Relaxed point defects in CuC2N3 (Cmcm)

Each is one defect in a periodic cell, named by the atoms that it adds and removes. Nearby atoms may have rearranged, and its site needn't be the most stable one. Unless it was free, the lattice is the bulk crystal's, which may come from another functional.

One interstitial H atom (C36Cu18HN54, charge +1), loosely relaxed in r2SCAN+rVV10:
109
Lattice="5.0557 -8.6858 0 -5.0557 -8.6858 0 0 0 -15.6106" pbc="T T T"
Cu 1.713 -2.983 -15.475
Cu -4.572 -9.499 -15.331
H 4.11 -7.386 -14.764
N -0.242 -16.577 -14.179
N 1.713 -13.69 -13.969
N -1.789 -13.636 -14.019
N -0.076 -10.832 -13.963
N 3.335 -10.844 -14.031
N -3.599 -10.617 -13.976
N 1.567 -7.974 -13.998
N -0.019 -5.055 -14.001
N -1.804 -7.926 -13.945
C -0.122 -16.31 -12.997
C -1.721 -13.36 -12.878
C 3.345 -10.492 -12.912
C 1.639 -7.606 -12.887
C -0.006 -4.695 -12.885
C 1.701 -13.341 -12.85
C -3.422 -10.465 -12.809
C -0.033 -10.469 -12.848
C -1.732 -7.573 -12.828
N 0.207 -15.995 -11.851
N 3.396 -9.913 -11.766
N -1.631 -12.865 -11.702
N 1.672 -12.79 -11.69
N 0.019 -9.898 -11.699
N -1.664 -7.011 -11.676
N 1.761 -7.031 -11.743
N 0.019 -4.121 -11.735
N -3.209 -10.048 -11.635
C 0.028 -16.439 -10.649
C -1.652 -13.46 -10.564
C 0.01 -10.477 -10.551
C 3.372 -10.492 -10.615
C 1.709 -7.605 -10.591
C 0.014 -4.706 -10.587
C 1.692 -13.379 -10.548
C -3.313 -10.62 -10.49
C -1.671 -7.594 -10.53
N -0.007 -16.723 -9.516
N -1.644 -13.85 -9.459
N 3.37 -10.856 -9.502
N 1.699 -7.973 -9.479
N 0.015 -5.084 -9.479
N 1.694 -13.768 -9.442
N -3.344 -10.988 -9.381
N 0.01 -10.851 -9.441
N -1.68 -7.973 -9.421
Cu 3.362 -11.575 -7.858
Cu -0.03 -17.285 -7.793
Cu -1.682 -14.471 -7.772
Cu 1.694 -14.446 -7.778
Cu 0.009 -11.548 -7.786
Cu -1.676 -8.68 -7.766
Cu 1.694 -8.685 -7.83
Cu -0.009 -5.787 -7.829
Cu 1.674 -2.978 -7.726
N 0.013 -12.289 -6.154
N 1.685 -9.401 -6.182
N 0.018 -6.51 -6.184
N -1.678 -3.589 -6.211
N -1.689 -9.414 -6.13
N -3.355 -6.491 -6.142
N 3.372 -6.502 -6.127
N 1.673 -3.617 -6.05
N -0.021 -0.601 -6.117
C 1.692 -9.778 -5.072
C 0.017 -6.884 -5.074
C -1.651 -3.966 -5.102
C 0.018 -12.661 -5.043
C -1.69 -9.783 -5.018
C -3.35 -6.856 -5.029
C 3.38 -6.884 -5.02
C -0.003 -0.957 -4.998
C 1.69 -3.982 -4.938
N -1.619 -4.547 -3.958
N 0.024 -13.237 -3.894
N -1.685 -10.353 -3.866
N 1.71 -10.359 -3.928
N 0.022 -7.463 -3.928
N 3.396 -7.466 -3.875
N -3.349 -7.423 -3.877
N 0.015 -1.532 -3.855
N 1.692 -4.56 -3.793
C 1.646 -9.791 -2.779
C -0.004 -6.894 -2.778
C -1.62 -3.975 -2.81
C 0.023 -12.658 -2.749
C -1.703 -9.76 -2.728
C 3.375 -6.878 -2.733
C -3.332 -6.824 -2.741
C 0.029 -1.039 -2.67
C 1.75 -4.045 -2.627
N 1.589 -9.426 -1.667
N -0.022 -6.532 -1.663
N -1.616 -3.613 -1.696
N 0.018 -12.287 -1.637
N -1.712 -9.366 -1.624
N 3.354 -6.471 -1.635
N -3.308 -6.417 -1.643
N 1.819 -3.779 -1.482
N 0.036 -0.767 -1.526
Cu -1.859 -14.169 -0.131
Cu -1.678 -2.892 -0.056
Cu -0.028 -11.517 -0.015
Cu 1.496 -8.688 -0.037
Cu -1.716 -8.6 0.001
Cu -0.072 -5.789 -0.032
Cu -3.276 -5.63 -0.038

One interstitial H atom (C36Cu18HN54, charge -1), loosely relaxed in r2SCAN+rVV10:
109
Lattice="5.0557 -8.6858 0 -5.0557 -8.6858 0 0 0 -15.6106" pbc="T T T"
Cu -0.05 -11.661 -15.579
Cu -1.926 -8.599 -15.551
Cu 3.597 -6.239 -15.567
Cu 1.264 -15.028 -15.442
Cu 3.392 -11.442 -15.357
Cu 1.911 -8.687 -15.45
Cu 0.058 -5.721 -15.333
N -0.029 -16.294 -14.598
N -1.806 -13.825 -14.121
N 1.721 -13.69 -14.144
N -0.112 -10.866 -13.973
N -3.556 -10.816 -14.047
N -1.835 -7.904 -13.896
N 1.734 -8.012 -13.785
N 3.285 -10.863 -13.664
N 0 -5.026 -13.68
C -0.198 -16.582 -13.345
H 4.407 -8.856 -13.064
C -1.81 -13.405 -13.028
C 1.66 -13.373 -13.014
C -3.5 -10.486 -12.924
C -0.124 -10.486 -12.866
C -1.767 -7.566 -12.776
C 1.713 -7.631 -12.678
C -0.045 -4.688 -12.56
C 3.194 -10.572 -12.534
N 0.11 -15.761 -12.293
N -1.867 -12.786 -11.895
N 1.59 -12.842 -11.84
N -3.465 -9.935 -11.768
N -0.162 -9.913 -11.715
N -1.673 -7.026 -11.616
N 1.696 -7.047 -11.534
N 3.061 -10.04 -11.374
N -0.104 -4.144 -11.396
C 0.008 -16.188 -11.09
C 1.624 -13.415 -10.695
C -1.724 -13.334 -10.741
C -3.37 -10.488 -10.619
C -0.043 -10.499 -10.579
C -1.689 -7.617 -10.479
C 1.666 -7.609 -10.381
C -0.049 -4.747 -10.265
C 3.24 -10.597 -10.237
N -0.023 -16.473 -9.943
N 1.66 -13.755 -9.572
N -1.63 -13.677 -9.624
N 0.053 -10.881 -9.476
N -3.282 -10.831 -9.502
N -1.671 -8.001 -9.373
N 1.628 -7.966 -9.266
N -0.019 -5.147 -9.164
N 3.362 -10.96 -9.131
Cu 0.002 -17.072 -8.244
Cu -1.534 -14.359 -7.965
Cu 1.645 -14.399 -7.89
Cu -3.196 -11.524 -7.856
Cu 0.088 -11.582 -7.824
Cu -1.617 -8.704 -7.725
Cu 1.6 -8.687 -7.624
Cu -0.01 -5.913 -7.537
Cu -1.686 -3.047 -7.52
N 0.04 -0.462 -6.602
N 3.442 -6.37 -6.311
N 0.096 -12.229 -6.15
N -3.325 -6.392 -6.22
N 1.82 -3.575 -6.224
N -1.641 -9.395 -6.069
N 1.693 -9.419 -5.988
N 0.025 -6.59 -5.873
N -1.607 -3.727 -5.873
C 0.06 -0.879 -5.504
C 3.406 -6.754 -5.203
C -3.301 -6.76 -5.106
C 1.776 -3.944 -5.114
C 0.08 -12.617 -5.045
C -1.648 -9.759 -4.956
C 1.73 -9.79 -4.877
C 0.049 -6.923 -4.75
C -1.587 -4.043 -4.746
N 0.117 -1.505 -4.387
N 3.371 -7.36 -4.077
N -3.265 -7.351 -3.971
N 1.75 -4.517 -3.967
N 0.075 -13.221 -3.913
N -1.631 -10.333 -3.807
N 1.781 -10.369 -3.732
N 0.083 -7.47 -3.589
N -1.539 -4.569 -3.578
C -0.016 -1.045 -3.194
C 3.381 -6.853 -2.891
C -3.326 -6.844 -2.784
C 1.652 -3.93 -2.826
C 0.023 -12.682 -2.746
C -1.733 -9.753 -2.664
C 1.749 -9.787 -2.586
C 0.066 -6.872 -2.451
C -1.627 -3.956 -2.452
N -0.116 -0.815 -2.049
N 3.386 -6.581 -1.75
N 1.552 -3.536 -1.73
N -0.018 -12.34 -1.627
N -1.816 -9.375 -1.559
N -3.363 -6.562 -1.644
N 1.737 -9.413 -1.477
N 0.064 -6.472 -1.351
N -1.672 -3.523 -1.368
Cu 4.832 -8.761 -0.403
Cu 1.424 -2.751 -0.116

One interstitial H atom (C36Cu18HN54, atomic moments summing to 0.9 μB), loosely relaxed in r2SCAN+rVV10:
109
Lattice="5.0557 -8.6858 0 -5.0557 -8.6858 0 0 0 -15.6106" pbc="T T T"
Cu -0.068 -11.544 -15.609
Cu 3.478 -6.154 -15.577
Cu -1.776 -8.692 -15.546
Cu 1.206 -15.1 -15.428
Cu 1.773 -8.684 -15.437
Cu 0.055 -5.716 -15.358
Cu 3.366 -11.563 -15.35
N -0.047 -16.245 -14.557
N -1.815 -13.791 -14.098
N 1.698 -13.799 -14.134
N -3.56 -10.798 -14.058
N -0.106 -10.81 -13.974
N -1.802 -7.956 -13.909
N 1.71 -7.981 -13.784
N 3.275 -10.878 -13.699
N -0.024 -5.019 -13.705
C -0.199 -16.545 -13.298
H 4.462 -8.866 -13.091
C 1.618 -13.457 -13.01
C -1.818 -13.375 -13.003
C -3.512 -10.477 -12.93
C -0.118 -10.465 -12.853
C -1.761 -7.593 -12.795
C 1.684 -7.61 -12.671
C 3.185 -10.581 -12.568
C -0.068 -4.687 -12.583
N 0.05 -15.745 -12.241
N 1.55 -12.889 -11.863
N -1.867 -12.759 -11.874
N -3.493 -9.926 -11.774
N -0.153 -9.911 -11.696
N -1.712 -7.029 -11.645
N 1.666 -7.033 -11.527
N 3.066 -10.033 -11.416
N -0.138 -4.143 -11.42
C -0.034 -16.198 -11.038
C 1.611 -13.433 -10.699
C -1.742 -13.312 -10.72
C -3.4 -10.483 -10.623
C -0.047 -10.498 -10.559
C -1.715 -7.613 -10.501
C 1.649 -7.6 -10.375
C 3.233 -10.584 -10.271
C -0.072 -4.743 -10.288
N -0.046 -16.479 -9.894
N 1.652 -13.756 -9.574
N -1.652 -13.66 -9.605
N 0.036 -10.877 -9.454
N -3.318 -10.83 -9.507
N -1.7 -7.993 -9.394
N 1.625 -7.964 -9.262
N 3.345 -10.944 -9.163
N -0.033 -5.142 -9.186
Cu -0.011 -17.061 -8.186
Cu 1.643 -14.404 -7.89
Cu -1.573 -14.332 -7.944
Cu -3.224 -11.546 -7.867
Cu 0.093 -11.575 -7.799
Cu -1.654 -8.701 -7.747
Cu 1.608 -8.685 -7.618
Cu -0.018 -5.883 -7.551
Cu -1.678 -3.034 -7.553
N 0.046 -0.477 -6.556
N 3.449 -6.367 -6.297
N -3.334 -6.384 -6.215
N 1.808 -3.587 -6.231
N 0.095 -12.238 -6.132
N -1.645 -9.393 -6.094
N 1.702 -9.413 -5.979
N 0.029 -6.582 -5.897
N -1.604 -3.703 -5.903
C 0.078 -0.901 -5.462
C 3.429 -6.755 -5.191
C -3.288 -6.752 -5.103
C 1.779 -3.955 -5.119
C 0.093 -12.627 -5.028
C -1.631 -9.764 -4.983
C 1.752 -9.784 -4.87
C 0.062 -6.919 -4.775
C -1.581 -4.028 -4.779
N 0.145 -1.523 -4.342
N 3.424 -7.364 -4.064
N -3.208 -7.335 -3.962
N 1.768 -4.528 -3.971
N 0.104 -13.227 -3.892
N -1.6 -10.344 -3.838
N 1.822 -10.357 -3.722
N 0.109 -7.467 -3.614
N -1.528 -4.568 -3.617
C 0.027 -1.041 -3.16
C 3.404 -6.865 -2.88
C -3.292 -6.836 -2.784
C 1.676 -3.948 -2.828
C 0.038 -12.669 -2.735
C -1.671 -9.779 -2.688
C 1.772 -9.781 -2.577
C 0.084 -6.87 -2.477
C -1.616 -3.975 -2.482
N -0.059 -0.775 -2.021
N 3.393 -6.599 -1.738
N 1.588 -3.566 -1.725
N -0.011 -12.306 -1.623
N -1.725 -9.423 -1.573
N -3.342 -6.548 -1.646
N 1.744 -9.41 -1.466
N 0.074 -6.474 -1.375
N -1.667 -3.578 -1.383
Cu 4.887 -8.68 -0.385
Cu 1.47 -2.819 -0.094

One interstitial Zn atom (C36Cu18N54Zn, charge +2), loosely relaxed in r2SCAN+rVV10:
109
Lattice="5.0557 -8.6858 0 -5.0557 -8.6858 0 0 0 -15.6106" pbc="T T T"
Cu -1.663 -8.553 -15.584
Cu 1.454 -9.101 -15.493
Cu 0.252 -0.471 -15.415
Zn 3.392 -7.104 -15.111
N -1.681 -13.894 -14.18
N -3.552 -10.644 -14.081
N 1.804 -7.956 -14.081
N -0.126 -16.641 -14.039
N 1.729 -13.743 -13.98
N 3.359 -10.854 -14.046
N 0.142 -10.675 -14.047
N -0.045 -5.051 -14.003
N -1.675 -7.9 -13.912
C -1.686 -13.607 -13.02
C -0.001 -16.341 -12.89
C 1.698 -13.379 -12.865
C 3.356 -10.504 -12.924
C -3.437 -10.438 -12.924
C 0.043 -10.443 -12.895
C 1.668 -7.656 -12.935
C -0.021 -4.689 -12.887
C -1.684 -7.566 -12.787
N -1.693 -13.131 -11.851
N 0.123 -15.818 -11.752
N 3.355 -9.916 -11.783
N 1.532 -7.134 -11.798
N 1.648 -12.809 -11.716
N -3.326 -9.966 -11.748
N -0.06 -9.959 -11.721
N 0.02 -4.12 -11.737
N -1.696 -7.022 -11.627
C -1.69 -13.608 -10.658
C 0.048 -16.358 -10.58
C 1.676 -13.385 -10.565
C -3.355 -10.558 -10.607
C -0.03 -10.555 -10.583
C 3.361 -10.49 -10.626
C 1.616 -7.668 -10.624
C 0.001 -4.697 -10.587
C -1.694 -7.619 -10.488
N 0.023 -16.704 -9.466
N -1.689 -13.915 -9.525
N 1.681 -13.758 -9.454
N -3.342 -10.938 -9.501
N -0.038 -10.94 -9.478
N 3.366 -10.855 -9.514
N 1.645 -8.007 -9.508
N 0.002 -5.072 -9.476
N -1.694 -8.015 -9.386
Cu -1.68 -2.903 -7.872
Cu -0.001 -17.334 -7.782
Cu -3.354 -11.58 -7.826
Cu -0.022 -11.6 -7.809
Cu 1.684 -8.638 -7.823
Cu -3.341 -5.778 -7.8
Cu -0.027 -5.777 -7.821
Cu 3.364 -5.787 -7.779
Cu -1.688 -8.727 -7.734
N 1.717 -9.318 -6.16
N -3.369 -6.514 -6.158
N 0.004 -6.512 -6.18
N -1.68 -3.614 -6.222
N 1.665 -3.557 -6.159
N 0.02 -12.259 -6.141
N -1.683 -9.446 -6.088
N -0.033 -0.634 -6.114
N 3.37 -6.386 -6.048
C 1.707 -9.727 -5.063
C 0.012 -6.888 -5.07
C -1.678 -3.996 -5.114
C 1.648 -3.926 -5.05
C 0.046 -12.622 -5.03
C -1.68 -9.803 -4.973
C -3.37 -6.89 -5.048
C -0.014 -1.039 -5.016
C 3.374 -6.726 -4.925
N -1.674 -4.58 -3.971
N 0.12 -13.192 -3.879
N 1.721 -10.347 -3.939
N -3.389 -7.466 -3.899
N 0.042 -7.464 -3.921
N 1.589 -4.503 -3.902
N -0.013 -1.656 -3.89
N -1.675 -10.365 -3.814
N 3.378 -7.254 -3.756
C 1.635 -9.875 -2.754
C -3.351 -6.889 -2.752
C -0.005 -6.889 -2.774
C -1.684 -4.023 -2.817
C 0 -12.697 -2.72
C -1.679 -9.76 -2.681
C 1.701 -4.014 -2.74
C 0.055 -1.187 -2.703
C 3.38 -6.872 -2.557
N -0.036 -6.512 -1.664
N -1.691 -3.68 -1.694
N -0.134 -12.45 -1.567
N 1.561 -9.638 -1.606
N -1.68 -9.365 -1.576
N -3.325 -6.511 -1.642
N 1.831 -3.776 -1.584
N 0.119 -0.953 -1.552
N 3.382 -6.63 -1.391
Cu -1.683 -13.225 -0.415
Cu 0.121 -11.455 -0.061
Cu 1.568 -2.786 -0.076
Cu -3.211 -5.766 -0.014
Cu -0.153 -5.763 -0.037
Cu -1.692 -2.96 -0.05

One interstitial Zn atom (C36Cu18N54Zn), loosely relaxed in r2SCAN+rVV10:
109
Lattice="5.0557 -8.6858 0 -5.0557 -8.6858 0 0 0 -15.6106" pbc="T T T"
Cu 1.691 -14.396 -15.577
Cu -4.377 -8.651 -15.597
Cu 1.009 -8.658 -15.59
Cu 0.004 -5.704 -15.568
Zn 3.37 -8.682 -15.549
Cu 3.365 -11.26 -15.377
N -1.686 -14.006 -14.166
N -3.353 -10.911 -14.001
N -0.036 -10.919 -14.005
N -1.689 -8.012 -14.036
N 1.691 -13.673 -13.936
N -4.558 -7.952 -13.911
N 1.178 -7.96 -13.903
N -0.005 -4.983 -13.926
N 3.359 -10.812 -13.632
C -1.695 -13.551 -13.085
C -3.356 -10.543 -12.889
C -0.04 -10.549 -12.893
C -1.694 -7.614 -12.936
C 0.256 -16.282 -12.82
C 1.683 -13.321 -12.819
C 1.413 -7.6 -12.812
C -0.012 -4.633 -12.809
C 3.356 -10.444 -12.52
N -1.705 -12.895 -11.983
N -0.048 -9.962 -11.752
N -1.702 -7.019 -11.797
N -0.023 -15.727 -11.696
N 1.666 -12.768 -11.66
N -3.358 -9.958 -11.747
N 1.676 -7.039 -11.686
N -0.015 -4.082 -11.648
N 3.351 -9.881 -11.367
C -1.698 -13.388 -10.797
C -3.369 -10.518 -10.592
C -0.026 -10.518 -10.596
C -1.694 -7.577 -10.64
C 0.017 -16.275 -10.536
C 1.683 -13.372 -10.526
C 1.647 -7.59 -10.527
C -0.019 -4.688 -10.515
C 3.357 -10.504 -10.246
N -1.695 -13.667 -9.66
N -3.379 -10.874 -9.476
N -0.011 -10.869 -9.478
N -1.689 -7.926 -9.522
N 0.012 -16.629 -9.419
N 1.697 -13.769 -9.425
N 1.657 -7.944 -9.41
N -0.024 -5.087 -9.414
N 3.36 -10.935 -9.157
Cu -1.689 -14.325 -8.003
Cu -1.684 -8.609 -7.861
Cu -0.006 -11.584 -7.837
Cu -5.014 -8.679 -7.784
Cu 1.641 -8.681 -7.775
Cu -3.339 -5.8 -7.783
Cu -0.033 -5.805 -7.773
Cu 1.683 -2.911 -7.836
Cu -1.692 -3.042 -7.555
N 3.374 -6.424 -6.4
N 0.012 -12.294 -6.197
N -1.68 -9.336 -6.218
N 1.682 -3.612 -6.192
N 0.03 -0.731 -6.151
N 1.661 -9.417 -6.141
N -3.347 -6.495 -6.131
N -0.011 -6.495 -6.121
N -1.683 -3.697 -5.896
C 3.38 -6.858 -5.313
C 0.014 -12.683 -5.093
C -1.675 -9.743 -5.12
C 1.692 -3.998 -5.087
C 1.667 -9.769 -5.023
C -3.337 -6.842 -5.013
C -0.011 -6.842 -5.002
C 0.035 -1.083 -5.033
C -1.676 -3.972 -4.758
N 3.388 -7.481 -4.191
N 0.019 -13.279 -3.955
N -1.666 -10.347 -3.986
N 1.718 -10.311 -3.86
N -3.318 -7.396 -3.855
N 1.705 -4.591 -3.948
N 0.001 -1.627 -3.87
N -0.016 -7.396 -3.844
N -1.666 -4.462 -3.572
C 3.385 -6.917 -3.037
C -0.004 -12.714 -2.801
C -1.674 -9.796 -2.825
C 1.709 -4.024 -2.794
C 1.442 -9.744 -2.741
C -3.331 -6.807 -2.716
C -0.009 -6.806 -2.704
C 0.262 -1.053 -2.75
C -1.677 -3.803 -2.471
N 3.385 -6.543 -1.927
N -0.02 -12.35 -1.688
N -1.679 -9.45 -1.707
N -4.562 -9.362 -1.665
N 1.202 -9.373 -1.655
N 1.711 -3.658 -1.682
N -3.341 -6.43 -1.606
N -0.002 -6.429 -1.595
N -1.685 -3.342 -1.393
Cu 3.376 -6.104 -0.175
Cu -1.685 -8.754 -0.058
Cu -3.341 -11.614 -0.04
Cu -0.036 -11.617 -0.047

One interstitial Zn atom (C36Cu18N54Zn, charge -2), loosely relaxed in r2SCAN+rVV10:
109
Lattice="5.0557 -8.6858 0 -5.0557 -8.6858 0 0 0 -15.6106" pbc="T T T"
Cu 0.013 -5.786 -15.584
Cu -0.016 -11.669 -15.481
Cu 1.587 -8.439 -15.435
Cu 3.389 -6.238 -15.428
Cu 1.152 -15.237 -15.292
N -0.107 -16.288 -14.217
N 1.571 -13.687 -14.11
N -3.471 -10.84 -14.069
N 3.411 -11.032 -14.04
N -1.908 -7.904 -13.962
N -1.865 -13.827 -13.947
N -0.057 -10.892 -13.872
N -0.055 -5.102 -13.902
N 1.311 -7.865 -13.731
C 1.624 -13.404 -12.968
C -3.405 -10.498 -12.95
C -0.321 -16.371 -12.947
C -1.778 -13.396 -12.861
C 3.394 -10.86 -12.888
C -0.058 -10.524 -12.761
C -1.797 -7.575 -12.841
C -0.027 -4.78 -12.773
C 1.237 -7.473 -12.609
N 0.578 -15.759 -12.016
N 1.705 -12.881 -11.789
N -3.319 -9.953 -11.797
N -1.697 -12.777 -11.73
N 3.371 -10.333 -11.718
Zn 3.376 -8.297 -11.707
N -1.687 -7.038 -11.691
N -0.075 -9.953 -11.617
N -0.039 -4.202 -11.624
N 1.108 -7.086 -11.398
C 0.453 -16.146 -10.806
C -3.334 -10.528 -10.655
C 1.696 -13.459 -10.64
C -1.607 -13.393 -10.596
C 3.321 -10.867 -10.552
C 0.012 -10.503 -10.466
C 2.011 -7.685 -10.469
C -1.569 -7.583 -10.546
C 0.043 -4.725 -10.445
N 0.38 -16.537 -9.683
N -1.515 -13.822 -9.509
N 1.728 -13.777 -9.51
N -3.334 -10.898 -9.544
N 3.287 -11.044 -9.401
N -1.451 -7.919 -9.428
N 0.077 -10.852 -9.35
N 0.095 -5.011 -9.304
N 1.807 -7.592 -9.194
Cu 0.519 -6.562 -8.126
Cu 3.305 -6.301 -8.069
Cu 0.105 -17.126 -7.985
Cu 1.694 -2.978 -7.93
Cu 1.674 -14.453 -7.826
Cu -1.4 -8.591 -7.763
Cu 3.275 -11.565 -7.719
Cu 0.129 -11.544 -7.704
Cu 2.148 -8.63 -7.711
N 0.08 -6.599 -6.288
N 1.713 -3.61 -6.262
N 0.121 -0.511 -6.316
N 3.423 -6.481 -6.243
N -1.519 -9.355 -6.137
N 1.983 -9.412 -6.06
N -3.343 -6.391 -6.122
N -1.657 -3.591 -6.105
N 0.092 -12.22 -6.05
C 0.06 -0.887 -5.204
C 0.054 -6.846 -5.138
C 3.405 -6.76 -5.103
C 1.703 -3.966 -5.148
C -1.601 -9.729 -5.03
C -3.353 -6.746 -5.002
C -1.649 -4.049 -5.034
C 0.054 -12.61 -4.947
C 1.84 -9.672 -4.923
N 0.014 -1.481 -4.063
N 1.701 -4.523 -3.99
N -1.679 -10.313 -3.886
N -3.361 -7.329 -3.86
N 0.028 -7.337 -3.943
N 3.39 -7.298 -3.936
N -1.648 -4.673 -3.913
N 0.029 -13.208 -3.812
N 1.69 -10.169 -3.745
C 1.649 -3.927 -2.855
C -0.153 -0.977 -2.889
C 0 -6.753 -2.802
C 3.351 -6.762 -2.77
C -1.689 -4.048 -2.793
C 0.003 -12.653 -2.653
C -1.761 -9.724 -2.746
C -3.409 -6.837 -2.666
C 1.632 -9.569 -2.608
N 1.595 -3.535 -1.754
N -0.309 -0.708 -1.756
N -0.02 -6.398 -1.682
N -1.715 -3.587 -1.724
N -1.846 -9.344 -1.641
N 3.318 -6.48 -1.631
N -0.021 -12.301 -1.538
N 1.566 -9.19 -1.497
N -3.448 -6.589 -1.517
Cu 4.582 -8.604 -0.106
Cu -1.638 -2.871 -0.11
Cu 1.546 -2.853 -0.102
Cu -1.953 -8.563 -0.021

One interstitial Zn atom (C36Cu18N54Zn, charge -1, atomic moments summing to 0.6 μB), loosely relaxed in r2SCAN+rVV10:
109
Lattice="5.0557 -8.6858 0 -5.0557 -8.6858 0 0 0 -15.6106" pbc="T T T"
Cu 1.546 -14.495 -15.578
Cu 1.037 -8.745 -15.578
Zn 3.36 -8.727 -15.595
Cu 0.104 -5.753 -15.56
Cu 3.297 -11.117 -15.325
N -1.664 -13.96 -14.337
N -3.406 -10.88 -13.969
N 0 -10.903 -13.98
N -1.684 -8.021 -14.01
N 1.607 -13.737 -13.946
N -4.563 -7.973 -13.883
N 1.202 -7.998 -13.915
N 0.065 -5.034 -13.916
N 3.349 -10.911 -13.503
C -1.69 -13.521 -13.248
C -3.389 -10.517 -12.857
C -0.027 -10.534 -12.869
C -1.692 -7.621 -12.912
C 0.248 -16.307 -12.793
C 1.619 -13.361 -12.837
C 1.434 -7.634 -12.825
C 0.036 -4.664 -12.806
C 3.35 -10.509 -12.402
N -1.724 -12.879 -12.132
N -1.701 -7.026 -11.771
N -0.044 -15.738 -11.675
N 1.614 -12.794 -11.682
N -3.369 -9.935 -11.711
N -0.058 -9.944 -11.729
N 1.693 -7.056 -11.706
N 0.019 -4.104 -11.648
N 3.346 -9.92 -11.251
C -1.703 -13.365 -10.947
C -3.373 -10.502 -10.562
C -0.031 -10.501 -10.575
C -1.696 -7.592 -10.619
C 0.004 -16.273 -10.513
C 1.654 -13.388 -10.547
C 1.659 -7.587 -10.54
C -0.004 -4.703 -10.515
C 3.352 -10.542 -10.131
N -1.697 -13.613 -9.801
N -0.012 -10.847 -9.456
N -1.692 -7.952 -9.504
N 0 -16.599 -9.386
N 1.694 -13.774 -9.442
N -3.373 -10.856 -9.445
N 1.661 -7.904 -9.411
N -0.031 -5.093 -9.411
N 3.355 -10.968 -9.039
Cu -1.686 -14.273 -8.147
Cu -3.341 -11.587 -7.813
Cu -0.031 -11.57 -7.823
Cu -5.023 -8.696 -7.774
Cu 1.653 -8.672 -7.79
Cu -1.683 -8.643 -7.848
Cu -3.333 -5.799 -7.804
Cu -0.042 -5.801 -7.771
Cu -1.69 -3.086 -7.441
N 3.379 -6.383 -6.547
N 0.007 -12.279 -6.187
N -1.676 -9.363 -6.204
N 1.675 -9.443 -6.173
N -3.35 -6.51 -6.166
N 1.699 -3.603 -6.173
N 0.02 -0.781 -6.16
N -0.007 -6.506 -6.129
N -1.679 -3.738 -5.779
C 3.383 -6.807 -5.453
C 0.037 -12.662 -5.081
C -1.671 -9.758 -5.101
C 1.678 -3.976 -5.063
C 1.685 -9.769 -5.046
C -3.328 -6.856 -5.048
C -0.003 -6.851 -5.009
C 0.018 -1.084 -5.027
C -1.668 -3.991 -4.635
N 3.395 -7.429 -4.333
N -1.66 -10.358 -3.966
N 0.07 -13.252 -3.943
N 1.74 -10.299 -3.881
N -3.299 -7.411 -3.893
N -0.003 -7.408 -3.855
N 1.661 -4.558 -3.921
N -0.011 -1.601 -3.854
N -1.648 -4.487 -3.454
C 3.394 -6.851 -3.177
C 0.054 -12.679 -2.791
C -1.678 -9.803 -2.805
C 1.449 -9.717 -2.77
C -3.331 -6.818 -2.753
C 1.654 -3.976 -2.773
C 0.023 -6.817 -2.713
C 0.241 -0.995 -2.746
C -1.676 -3.86 -2.332
N 3.397 -6.461 -2.071
N 0.055 -12.296 -1.685
N -1.69 -9.454 -1.69
N -4.583 -9.29 -1.665
N 1.199 -9.342 -1.689
N 1.633 -3.582 -1.672
N -3.361 -6.443 -1.644
N 0.048 -6.442 -1.605
N -1.697 -3.444 -1.233
Cu 3.505 -6.318 -0.232
Cu 0.086 -11.55 -0.046
Cu -1.7 -8.764 -0.034
Cu -4.432 -8.491 -0.022
Cu 1.588 -2.825 -0.039
